Relaxed structures from a DFT study of these cases:
- Ti on Al's site in CuAl (C2/m)
- Ti on Cu's site in CuAl (C2/m)

They can include metastable forms and reference structures, such as a clean host or a free molecule. Learned potentials proposed many of the starting structures, and made any amorphous part.

A periodic cell (Al119Cu120Ti), relaxed in r2SCAN:
240
Lattice="-8.0556 -12.1939 -5.623 -8.0556 12.1939 -5.623 15.8991 0 -5.6252" pbc="T T T"
Cu -0.2 0 -16.861
Cu -2.378 0 -15.537
Al -0.142 0 -14.254
Al -2.171 -2.041 -14.036
Al -2.171 2.041 -14.036
Al 1.802 -2.035 -13.839
Al -4.192 0 -13.844
Al 1.802 2.035 -13.839
Cu 5.697 -8.121 -12.59
Cu -0.287 -6.101 -12.596
Cu 5.697 -4.06 -12.599
Cu -0.285 -2.037 -12.588
Cu -6.281 0 -12.597
Cu 5.698 0 -12.601
Cu -0.285 2.037 -12.588
Cu 5.697 4.06 -12.599
Cu -0.287 6.101 -12.596
Cu 5.697 8.121 -12.59
Cu 4.049 -6.089 -12.531
Cu -1.932 -4.071 -12.522
Cu -7.928 -2.034 -12.536
Cu 4.051 -2.03 -12.53
Cu -1.939 0 -12.53
Cu -7.928 2.034 -12.536
Cu 4.051 2.03 -12.53
Cu -1.932 4.071 -12.522
Cu 4.049 6.089 -12.531
Al 0.411 -8.134 -11.279
Al 6.389 -6.097 -11.274
Al 0.407 -4.066 -11.265
Cu -10.123 -2.033 -11.252
Al -5.587 -2.034 -11.278
Al 6.384 -2.034 -11.274
Al -11.57 0 -11.275
Al 0.403 0 -11.267
Cu -10.123 2.033 -11.252
Al -5.587 2.034 -11.278
Al 6.384 2.034 -11.274
Al 0.407 4.066 -11.265
Al 6.389 6.097 -11.274
Al 0.411 8.134 -11.279
Al 6.405 -10.158 -11.24
Al 3.307 -8.123 -11.215
Cu 7.847 -8.124 -11.244
Al -2.683 -6.103 -11.221
Cu 1.856 -6.097 -11.246
Cu -4.134 -4.067 -11.247
Al 3.307 -4.062 -11.22
Al -2.681 -2.034 -11.216
Cu 1.855 -2.033 -11.242
Al -8.67 0 -11.227
Cu -4.134 0 -11.247
Al 3.302 0 -11.219
Al -2.681 2.034 -11.216
Cu 1.855 2.033 -11.242
Cu -4.134 4.067 -11.247
Al 3.307 4.062 -11.22
Al -2.683 6.103 -11.221
Cu 1.856 6.097 -11.246
Al 3.307 8.123 -11.215
Cu 7.847 8.124 -11.244
Al 6.405 10.158 -11.24
Cu 5.65 -8.125 -9.955
Cu -0.341 -6.097 -9.964
Cu -6.335 -4.071 -9.972
Cu 5.651 -4.064 -9.96
Cu -12.318 -2.03 -9.964
Cu -0.34 -2.034 -9.959
Cu -6.329 0 -9.964
Cu 5.638 0 -9.97
Cu -12.318 2.03 -9.964
Cu -0.34 2.034 -9.959
Cu -6.335 4.071 -9.972
Cu 5.651 4.064 -9.96
Cu -0.341 6.097 -9.964
Cu 5.65 8.125 -9.955
Cu 4.006 -10.148 -9.869
Cu -1.984 -8.133 -9.901
Cu 4.002 -6.095 -9.895
Cu -1.986 -4.07 -9.899
Cu -7.983 -2.037 -9.906
Cu 3.999 -2.033 -9.895
Cu -13.966 0 -9.894
Cu -1.986 0 -9.897
Cu -7.983 2.037 -9.906
Cu 3.999 2.033 -9.895
Cu -1.986 4.07 -9.899
Cu 4.002 6.095 -9.895
Cu -1.984 8.133 -9.901
Cu 4.006 10.148 -9.869
Al -4.076 -8.133 -8.654
Al -4.078 -4.069 -8.658
Al 7.908 -4.056 -8.653
Al -10.07 -2.035 -8.656
Al -4.076 0 -8.651
Al 7.907 0 -8.657
Al -10.07 2.035 -8.656
Al -4.078 4.069 -8.658
Al 7.908 4.056 -8.653
Al -4.076 8.133 -8.654
Al 1.912 -10.165 -8.649
Al 7.9 -8.132 -8.649
Al -10.067 -6.093 -8.648
Al 1.91 -6.09 -8.65
Al 1.91 -2.032 -8.646
Al 1.91 2.032 -8.646
Al -10.067 6.093 -8.648
Al 1.91 6.09 -8.65
Al 7.9 8.132 -8.649
Al 1.912 10.165 -8.649
Al -6.097 -2.041 -8.458
Al -6.097 2.041 -8.458
Al -0.099 -8.131 -8.444
Al -6.097 -6.099 -8.439
Al 5.885 -6.095 -8.432
Al -12.083 -4.065 -8.434
Al -0.113 -4.063 -8.427
Al 5.884 -2.03 -8.437
Al -12.083 0 -8.434
Al -0.103 0 -8.435
Al 5.884 2.03 -8.437
Al -12.083 4.065 -8.434
Al -0.113 4.063 -8.427
Al -6.097 6.099 -8.439
Al 5.885 6.095 -8.432
Al -0.099 8.131 -8.444
Al -2.122 -10.162 -8.225
Al -8.12 -8.138 -8.218
Al 3.866 -8.125 -8.214
Al -2.122 -6.104 -8.221
Al 9.854 -6.101 -8.223
Al -8.112 -4.062 -8.222
Al 3.864 -4.061 -8.217
Al -2.124 -2.029 -8.222
Al 9.874 -2.043 -8.235
Al -8.125 0 -8.24
Al 3.867 0 -8.218
Al -2.124 2.029 -8.222
Al 9.874 2.043 -8.235
Al -8.112 4.062 -8.222
Al 3.864 4.061 -8.217
Al -2.122 6.104 -8.221
Al 9.854 6.101 -8.223
Al -8.12 8.138 -8.218
Al 3.866 8.125 -8.214
Al -2.122 10.162 -8.225
Cu -4.211 -10.161 -6.977
Cu 1.774 -8.124 -6.972
Cu -4.215 -6.099 -6.976
Cu 1.771 -4.061 -6.97
Cu -4.218 -2.046 -7.002
Cu 7.771 -2.034 -6.983
Cu -5.89 0 -6.957
Cu 1.776 0 -6.971
Cu -4.218 2.046 -7.002
Cu 7.771 2.034 -6.983
Cu 1.771 4.061 -6.97
Cu -4.215 6.099 -6.976
Cu 1.774 8.124 -6.972
Cu -4.211 10.161 -6.977
Cu -5.863 -8.13 -6.911
Cu 0.129 -6.097 -6.907
Cu -5.863 -4.069 -6.916
Cu 6.119 -4.064 -6.913
Cu 12.125 -2.051 -6.862
Cu 0.122 -2.031 -6.902
Cu 6.124 0 -6.915
Cu 13.782 0 -6.932
Cu 0.122 2.031 -6.902
Cu 12.125 2.051 -6.862
Cu -5.863 4.069 -6.916
Cu 6.119 4.064 -6.913
Cu 0.129 6.097 -6.907
Cu -5.863 8.13 -6.911
Al -3.519 -8.132 -5.651
Al -3.519 -4.071 -5.656
Al -3.584 0 -5.674
Al -3.519 4.071 -5.656
Al -3.519 8.132 -5.651
Al -6.596 -10.16 -5.598
Al -0.619 -8.128 -5.607
Al -6.601 -6.097 -5.597
Cu -2.068 -6.097 -5.625
Al 2.47 -6.091 -5.65
Cu -8.059 -4.07 -5.627
Al -0.623 -4.06 -5.592
Cu 3.922 -4.061 -5.624
Al -6.617 -2.036 -5.631
Cu -2.081 -2.016 -5.616
Al 2.467 -2.03 -5.643
Al 5.376 -2.03 -5.605
Cu 9.925 -2.016 -5.632
Cu -8.068 0 -5.634
Al -0.61 0 -5.601
Cu 3.922 0 -5.624
Al 8.454 0 -5.647
Al 11.427 0 -5.574
Al -6.617 2.036 -5.631
Cu -2.081 2.016 -5.616
Al 2.467 2.03 -5.643
Al 5.376 2.03 -5.605
Cu 9.925 2.016 -5.632
Cu -8.059 4.07 -5.627
Al -0.623 4.06 -5.592
Cu 3.922 4.061 -5.624
Al -6.601 6.097 -5.597
Cu -2.068 6.097 -5.625
Al 2.47 6.091 -5.65
Al -0.619 8.128 -5.607
Al -6.596 10.16 -5.598
Cu -4.281 -2.051 -4.386
Cu -4.281 2.051 -4.386
Cu -5.909 -8.134 -4.272
Cu -4.262 -6.105 -4.34
Cu 0.075 -6.093 -4.275
Cu -5.91 -4.073 -4.281
Cu 1.724 -4.064 -4.335
Cu 0.072 -2.034 -4.266
Cu 7.721 -2.031 -4.346
Cu -5.939 0 -4.316
Cu 1.719 0 -4.334
Cu 6.068 0 -4.278
Cu 0.072 2.034 -4.266
Cu 7.721 2.031 -4.346
Cu -5.91 4.073 -4.281
Cu 1.724 4.064 -4.335
Cu -4.262 6.105 -4.34
Cu 0.075 6.093 -4.275
Cu -5.909 8.134 -4.272
Al -2.03 -2.043 -3.013
Al 3.976 0 -3.031
Al -2.03 2.043 -3.013
Al -4.028 -4.059 -2.811
Al 1.959 -2.03 -2.811
Ti -4.028 0 -2.811
Al 7.946 0 -2.813
Al 1.959 2.03 -2.811
Al -4.028 4.059 -2.811
Al -0.064 0 -2.592
Cu 2.205 0 -1.278

A periodic cell (Al119Cu120Ti), relaxed in r2SCAN:
240
Lattice="-8.0556 -12.1939 -5.623 -8.0556 12.1939 -5.623 15.8991 0 -5.6252" pbc="T T T"
Cu -2.41 0 -15.589
Al -0.157 0.006 -14.276
Al -2.168 -2.032 -14.076
Al -2.172 2.031 -14.063
Al 1.795 -2.032 -13.849
Al -4.193 -0.003 -13.843
Al 1.798 2.036 -13.845
Cu 5.694 -8.125 -12.598
Cu -0.291 -6.097 -12.599
Cu 5.698 -4.065 -12.601
Cu -0.296 -2.032 -12.602
Cu -6.284 0.003 -12.593
Cu 5.698 0.001 -12.601
Cu -0.291 2.033 -12.599
Cu 5.694 4.061 -12.598
Cu -0.289 6.097 -12.602
Cu 5.7 8.122 -12.604
Cu 4.048 -6.094 -12.529
Cu -1.939 -4.063 -12.535
Cu -7.927 -2.032 -12.53
Cu 4.046 -2.032 -12.534
Cu -1.939 -0.002 -12.535
Cu -7.925 2.033 -12.53
Cu 4.048 2.029 -12.529
Cu -1.936 4.06 -12.534
Cu 4.049 6.1 -12.536
Al 6.388 -10.163 -11.278
Al 0.4 -8.128 -11.271
Al 6.389 -6.098 -11.271
Cu -4.134 -4.064 -11.254
Al 0.402 -4.066 -11.277
Al -5.585 -2.032 -11.275
Cu 1.855 -2.032 -11.256
Al 6.384 -2.032 -11.272
Al -11.577 -0.001 -11.272
Cu -4.134 -0.001 -11.254
Al 0.402 0.001 -11.277
Al -5.583 2.032 -11.267
Al 6.389 2.033 -11.271
Al 0.4 4.063 -11.271
Al 6.388 6.099 -11.278
Al 0.396 8.126 -11.272
Al 6.364 10.162 -11.321
Al 3.307 -8.131 -11.228
Al -2.68 -6.095 -11.226
Cu 1.853 -6.097 -11.245
Al 3.306 -4.064 -11.222
Cu 7.835 -4.067 -11.25
Cu -10.12 -2.032 -11.242
Al -2.682 -2.032 -11.228
Al -8.673 0 -11.222
Al 3.306 -0.001 -11.222
Cu 7.835 0.002 -11.25
Cu -10.124 2.029 -11.244
Al -2.68 2.03 -11.226
Cu 1.853 2.032 -11.245
Cu -4.131 4.061 -11.246
Al 3.307 4.066 -11.228
Al -2.672 6.091 -11.222
Cu 1.851 6.093 -11.247
Al 3.296 8.126 -11.214
Cu 5.644 -8.133 -9.968
Cu -0.34 -6.095 -9.962
Cu -6.331 -4.063 -9.966
Cu 5.642 -4.068 -9.966
Cu -12.321 -2.032 -9.963
Cu -0.333 -2.032 -9.974
Cu -6.331 -0.001 -9.966
Cu 5.642 0.004 -9.966
Cu -12.32 2.031 -9.962
Cu -0.34 2.03 -9.962
Cu -6.328 4.061 -9.955
Cu 5.644 4.068 -9.968
Cu -0.338 6.092 -9.962
Cu 5.646 8.129 -9.966
Cu 3.998 -10.16 -9.896
Cu -1.987 -8.124 -9.895
Cu 3.995 -6.099 -9.895
Cu -1.986 -4.066 -9.903
Cu -7.976 -2.032 -9.896
Cu 4.003 -2.032 -9.898
Cu -13.965 0.002 -9.897
Cu -1.986 0.002 -9.903
Cu -7.974 2.027 -9.894
Cu 3.995 2.035 -9.895
Cu -1.987 4.059 -9.895
Cu 3.998 6.095 -9.896
Cu -1.979 8.127 -9.9
Cu 3.99 10.162 -9.885
Al 1.912 -10.164 -8.653
Al -4.077 -8.128 -8.651
Al 7.9 -8.127 -8.655
Al -4.076 -4.067 -8.654
Al 7.889 -4.066 -8.652
Al 1.916 -2.032 -8.662
Al -4.076 0.002 -8.654
Al 7.889 0.001 -8.652
Al -4.077 4.063 -8.651
Al 7.9 4.063 -8.655
Al -10.07 6.125 -8.658
Al 1.912 6.099 -8.653
Al -4.065 8.119 -8.651
Al 7.899 8.123 -8.653
Al -10.068 -6.103 -8.65
Al 1.906 -6.098 -8.645
Al -10.067 -2.032 -8.649
Al -10.068 2.038 -8.65
Al 1.906 2.033 -8.645
Al 1.907 10.162 -8.644
Al -0.108 -12.192 -8.433
Al -0.104 -8.126 -8.434
Al -6.092 -6.093 -8.428
Al 5.88 -6.1 -8.436
Al -12.083 -4.066 -8.435
Al -0.116 -4.064 -8.427
Al -6.095 -2.032 -8.438
Al 5.885 -2.032 -8.438
Al -12.083 0.001 -8.435
Al -0.116 -0.001 -8.427
Al -6.092 2.028 -8.428
Al 5.88 2.035 -8.436
Al -12.084 4.065 -8.435
Al -0.104 4.061 -8.434
Al -6.1 6.104 -8.433
Al 5.884 6.099 -8.44
Al -0.108 8.127 -8.433
Al -2.13 -2.032 -8.264
Al -2.119 -10.155 -8.218
Al -8.115 -8.131 -8.218
Al 3.865 -8.129 -8.218
Al -2.125 -6.1 -8.22
Al 9.86 -6.08 -8.219
Al -8.108 -4.065 -8.216
Al 3.864 -4.063 -8.22
Al 9.854 -2.032 -8.211
Al -8.108 0 -8.216
Al 3.864 -0.002 -8.22
Al -2.125 2.035 -8.22
Al 9.86 2.015 -8.219
Al -8.115 4.067 -8.218
Al 3.865 4.065 -8.218
Al -2.119 6.09 -8.218
Al 9.854 6.093 -8.222
Al -8.102 8.15 -8.24
Al 3.863 8.132 -8.22
Al -2.124 10.162 -8.221
Cu -4.213 -10.16 -6.975
Cu 1.776 -8.131 -6.969
Cu -4.209 -6.083 -6.963
Cu 1.772 -4.065 -6.966
Cu -4.211 -2.032 -6.99
Cu 7.758 -2.032 -6.973
Cu 1.772 0.001 -6.966
Cu 13.756 0.007 -6.981
Cu -4.209 2.018 -6.963
Cu 7.767 2.033 -6.979
Cu 1.776 4.066 -6.969
Cu -4.213 6.096 -6.975
Cu 1.772 8.126 -6.97
Cu -4.207 10.162 -6.973
Cu -5.861 -8.129 -6.909
Cu 0.126 -6.089 -6.897
Cu -5.847 -4.06 -6.891
Cu 6.115 -4.068 -6.91
Cu 0.145 -2.032 -6.939
Cu 12.091 -2.032 -6.868
Cu -5.847 -0.005 -6.891
Cu 6.115 0.003 -6.91
Cu 0.126 2.025 -6.897
Cu 12.105 2.029 -6.913
Cu -5.861 4.064 -6.909
Cu 6.12 4.069 -6.911
Cu 0.131 6.096 -6.907
Cu -5.857 8.131 -6.911
Cu -2.043 -2.032 -5.729
Al 2.5 -2.032 -5.656
Al -6.604 -10.162 -5.6
Cu -8.058 -8.133 -5.623
Al -3.522 -8.132 -5.649
Al -0.615 -8.135 -5.6
Al -6.613 -6.099 -5.596
Cu -2.066 -6.107 -5.625
Al 2.482 -6.104 -5.648
Al -3.489 -4.052 -5.595
Cu 3.938 -4.072 -5.633
Al -6.628 -2.032 -5.602
Al 5.379 -2.032 -5.6
Cu 9.9 -2.032 -5.617
Al -3.489 -0.013 -5.595
Cu 3.938 0.008 -5.633
Al 8.452 0.003 -5.649
Al 11.351 0.003 -5.591
Al -6.613 2.034 -5.596
Cu -2.066 2.042 -5.625
Al 2.482 2.04 -5.648
Al 5.383 2.039 -5.599
Cu 9.907 2.036 -5.624
Cu -8.058 4.069 -5.623
Al -3.522 4.067 -5.649
Al -0.615 4.071 -5.6
Cu 3.925 4.069 -5.623
Al -6.604 6.097 -5.6
Cu -2.068 6.101 -5.621
Al 2.472 6.097 -5.644
Cu -8.057 8.134 -5.625
Al -3.521 8.13 -5.649
Al -0.617 8.129 -5.599
Al -6.598 10.162 -5.593
Al -0.624 -4.061 -5.547
Al -0.624 -0.004 -5.547
Cu -4.327 -2.032 -4.394
Cu -5.908 -8.127 -4.274
Cu -4.268 -6.099 -4.337
Cu 0.084 -6.11 -4.274
Cu -5.928 -4.073 -4.269
Cu 1.771 -4.083 -4.347
Cu 0.176 -2.032 -4.347
Cu 7.716 -2.032 -4.338
Cu -5.928 0.009 -4.269
Cu 1.771 0.018 -4.347
Cu 6.077 0.003 -4.277
Cu -4.268 2.035 -4.337
Cu 0.084 2.045 -4.274
Cu 7.717 2.037 -4.339
Cu -5.908 4.062 -4.274
Cu 1.727 4.068 -4.332
Cu -4.265 6.099 -4.339
Cu 0.082 6.102 -4.271
Cu -5.909 8.128 -4.274
Ti -2.002 -2.032 -3.127
Al 3.991 0.011 -3.028
Al -2.014 2.004 -3.035
Al -4.019 -4.027 -2.819
Al 1.969 -2.032 -2.811
Al -4.019 -0.038 -2.819
Al 1.956 2.026 -2.81
Al -4.028 4.064 -2.812
Al -0.047 -0.02 -2.617
Cu 2.199 -0.002 -1.288
Cu -0.001 -0.005 -0.002

A periodic cell (Al119Cu120Ti), relaxed in r2SCAN:
240
Lattice="-8.0556 -12.1939 -5.623 -8.0556 12.1939 -5.623 15.8991 0 -5.6252" pbc="T T T"
Cu -2.416 0.033 -15.592
Al -0.172 -0.037 -14.314
Al -2.14 -2.032 -14.121
Al -2.178 2.037 -14.057
Al 1.795 2.026 -13.854
Al 1.807 -2.032 -13.836
Al -4.188 -0.007 -13.84
Cu 5.696 -8.121 -12.598
Cu -0.293 -6.094 -12.602
Cu 5.702 -4.062 -12.598
Cu -0.295 -2.032 -12.595
Cu -6.279 0.001 -12.596
Cu 5.702 -0.003 -12.598
Cu -0.293 2.029 -12.602
Cu 5.696 4.057 -12.598
Cu -0.291 6.099 -12.597
Cu 5.674 8.076 -12.607
Cu 4.049 -6.092 -12.534
Cu -1.934 -4.066 -12.54
Cu -7.924 -2.032 -12.536
Cu 4.052 -2.032 -12.529
Cu -1.934 0.001 -12.54
Cu -7.925 2.035 -12.53
Cu 4.049 2.028 -12.534
Cu -1.942 4.066 -12.534
Cu 4.039 6.08 -12.535
Al 6.388 -10.142 -11.27
Al 0.402 -8.129 -11.275
Cu 1.852 -6.093 -11.257
Al 6.388 -6.093 -11.27
Al 0.398 -4.062 -11.275
Al -5.585 -2.032 -11.274
Al -2.679 -2.032 -11.255
Al 6.389 -2.032 -11.267
Al -11.57 0.006 -11.27
Al 0.398 -0.003 -11.275
Al -5.585 2.033 -11.276
Cu 1.852 2.029 -11.257
Al 6.388 2.028 -11.27
Al 0.402 4.064 -11.275
Al 6.388 6.078 -11.27
Al 0.406 8.132 -11.271
Ti 6.465 10.162 -11.339
Al 3.303 -8.123 -11.223
Al -2.683 -6.096 -11.225
Cu -4.133 -4.064 -11.245
Al 3.304 -4.061 -11.224
Cu -10.121 -2.032 -11.246
Cu 1.853 -2.032 -11.243
Al -8.666 0.001 -11.224
Cu -4.133 -0.001 -11.245
Al 3.304 -0.003 -11.224
Cu -10.115 2.035 -11.248
Al -2.683 2.031 -11.225
Cu -4.135 4.07 -11.244
Al 3.303 4.058 -11.223
Al -2.682 6.099 -11.217
Cu 1.857 6.102 -11.248
Al 3.342 8.135 -11.226
Cu 5.646 -8.118 -9.96
Cu -0.34 -6.093 -9.967
Cu -6.328 -4.064 -9.962
Cu 5.644 -4.062 -9.962
Cu -12.324 -2.032 -9.967
Cu -0.344 -2.032 -9.96
Cu -6.328 0 -9.962
Cu 5.644 -0.002 -9.962
Cu -12.3 2.043 -9.956
Cu -0.34 2.028 -9.967
Cu -6.328 4.065 -9.959
Cu 5.646 4.053 -9.96
Cu -0.335 6.097 -9.966
Cu 5.639 8.096 -9.969
Cu 3.995 -10.148 -9.895
Cu -1.982 -8.124 -9.903
Cu 3.994 -6.089 -9.894
Cu -1.988 -4.06 -9.906
Cu -7.975 -2.032 -9.899
Cu 3.996 -2.032 -9.891
Cu -13.949 0.012 -9.892
Cu -1.988 -0.004 -9.906
Cu -7.974 2.035 -9.898
Cu 3.994 2.024 -9.894
Cu -1.982 4.059 -9.903
Cu 3.995 6.084 -9.895
Cu -1.985 8.129 -9.896
Cu 4.012 10.162 -9.912
Al -4.073 -8.129 -8.654
Al 7.899 -8.132 -8.653
Al 1.907 -6.091 -8.651
Al -4.075 -4.064 -8.65
Al 7.898 -4.064 -8.65
Al -10.065 -2.032 -8.652
Al -4.075 -0.001 -8.65
Al 7.898 0 -8.65
Al 1.907 2.027 -8.651
Al -4.073 4.064 -8.654
Al 7.899 4.067 -8.653
Al -10.076 6.09 -8.657
Al 7.884 8.166 -8.691
Al 1.919 10.162 -8.659
Al 1.912 -10.16 -8.647
Al -10.061 -6.093 -8.647
Al 1.906 -2.032 -8.646
Al -10.061 2.028 -8.647
Al 1.912 6.096 -8.647
Al -4.069 8.12 -8.648
Al -0.102 -8.129 -8.438
Al -6.093 -6.095 -8.439
Al 5.878 -6.092 -8.432
Al -12.073 -4.064 -8.435
Al -0.11 -4.064 -8.434
Al 11.853 -4.082 -8.441
Al -6.092 -2.032 -8.437
Al 5.878 -2.032 -8.433
Al -12.073 0 -8.435
Al -0.11 -0.001 -8.434
Al 11.853 0.017 -8.441
Al -6.093 2.03 -8.439
Al 5.878 2.027 -8.432
Al -12.081 4.066 -8.437
Al -0.102 4.064 -8.438
Al -6.099 6.096 -8.424
Al 5.878 6.092 -8.434
Al -0.102 8.129 -8.437
Al -2.115 -10.157 -8.222
Al -8.114 -8.128 -8.22
Al 3.86 -8.128 -8.22
Al -2.121 -6.097 -8.223
Al 9.849 -6.106 -8.228
Al -8.11 -4.063 -8.222
Al 3.86 -4.06 -8.213
Al -2.126 -2.032 -8.216
Al 9.848 -2.032 -8.223
Al -8.11 -0.001 -8.222
Al 3.86 -0.005 -8.213
Al -2.121 2.032 -8.223
Al 9.849 2.041 -8.228
Al -8.114 4.063 -8.22
Al 3.86 4.063 -8.22
Al -2.115 6.092 -8.222
Al 9.85 6.103 -8.231
Al 3.868 8.136 -8.217
Al -8.121 8.153 -8.183
Al -2.125 10.162 -8.219
Cu -4.199 -10.149 -6.977
Cu 1.772 -8.12 -6.968
Cu -4.211 -6.096 -6.98
Cu 1.768 -4.061 -6.961
Cu -4.213 -2.032 -6.966
Cu 7.76 -2.032 -6.973
Cu 1.768 -0.004 -6.961
Cu 13.73 0.053 -6.984
Cu -4.211 2.031 -6.98
Cu 7.765 2.03 -6.974
Cu 1.772 4.055 -6.968
Cu -4.199 6.084 -6.977
Cu 1.777 8.128 -6.973
Cu -4.214 10.162 -6.965
Cu -5.858 -8.121 -6.912
Cu 0.128 -6.093 -6.904
Cu -5.861 -4.062 -6.912
Cu 6.115 -4.064 -6.905
Cu 0.121 -2.032 -6.906
Cu 12.09 -2.032 -6.934
Cu -5.861 -0.002 -6.912
Cu 6.115 0 -6.905
Cu 0.128 2.028 -6.904
Cu 12.095 2.049 -6.912
Cu -5.858 4.057 -6.912
Cu 6.114 4.063 -6.911
Cu 0.131 6.094 -6.907
Cu -5.837 8.117 -6.91
Al -3.512 -8.127 -5.655
Al -3.512 4.063 -5.655
Al 2.471 6.096 -5.653
Cu -8.026 -12.13 -5.629
Al -6.576 -10.14 -5.595
Cu -8.056 -8.119 -5.625
Al -0.611 -8.125 -5.599
Al -6.607 -6.093 -5.604
Cu -2.068 -6.096 -5.626
Al 2.464 -6.091 -5.635
Cu -8.058 -4.062 -5.625
Al -3.523 -4.065 -5.645
Al -0.622 -4.064 -5.59
Cu 3.917 -4.063 -5.616
Al -6.6 -2.032 -5.596
Cu -2.07 -2.032 -5.602
Al 2.466 -2.032 -5.643
Al 5.372 -2.032 -5.595
Cu 9.913 -2.032 -5.628
Cu -8.058 -0.003 -5.625
Al -3.523 0.001 -5.645
Al -0.622 -0.001 -5.59
Cu 3.917 -0.002 -5.616
Al 8.462 -0.003 -5.648
Al 11.398 -0.006 -5.603
Al -6.607 2.028 -5.604
Cu -2.068 2.031 -5.626
Al 2.464 2.026 -5.635
Al 5.374 2.03 -5.594
Cu 9.912 2.027 -5.625
Cu -8.056 4.054 -5.625
Al -0.611 4.061 -5.599
Cu 3.92 4.059 -5.621
Al -6.576 6.075 -5.595
Cu -2.06 6.094 -5.625
Cu -8.026 8.065 -5.629
Al -3.514 8.124 -5.647
Al -0.611 8.129 -5.601
Al -6.599 10.162 -5.595
Cu -4.275 -6.105 -4.358
Cu -4.275 2.04 -4.358
Cu -5.91 -8.127 -4.274
Cu 0.077 -6.093 -4.266
Cu -5.917 -4.066 -4.28
Cu 1.716 -4.061 -4.313
Cu -4.26 -2.032 -4.322
Cu 0.079 -2.032 -4.273
Cu 7.716 -2.032 -4.338
Cu -5.917 0.002 -4.28
Cu 1.716 -0.004 -4.313
Cu 6.07 0 -4.273
Cu 0.077 2.028 -4.266
Cu 7.72 2.032 -4.343
Cu -5.91 4.062 -4.274
Cu 1.727 4.064 -4.336
Cu -4.245 6.086 -4.333
Cu 0.081 6.094 -4.275
Cu -5.893 8.118 -4.269
Al -2.018 -2.032 -3.006
Al 3.987 0.01 -3.025
Al -2.021 2.04 -3.034
Al 1.97 -2.032 -2.806
Al 7.953 0.001 -2.814
Al 1.957 2.033 -2.801
Al -4.026 4.063 -2.814
Al -0.065 -0.024 -2.56
Cu 2.219 0.012 -1.287
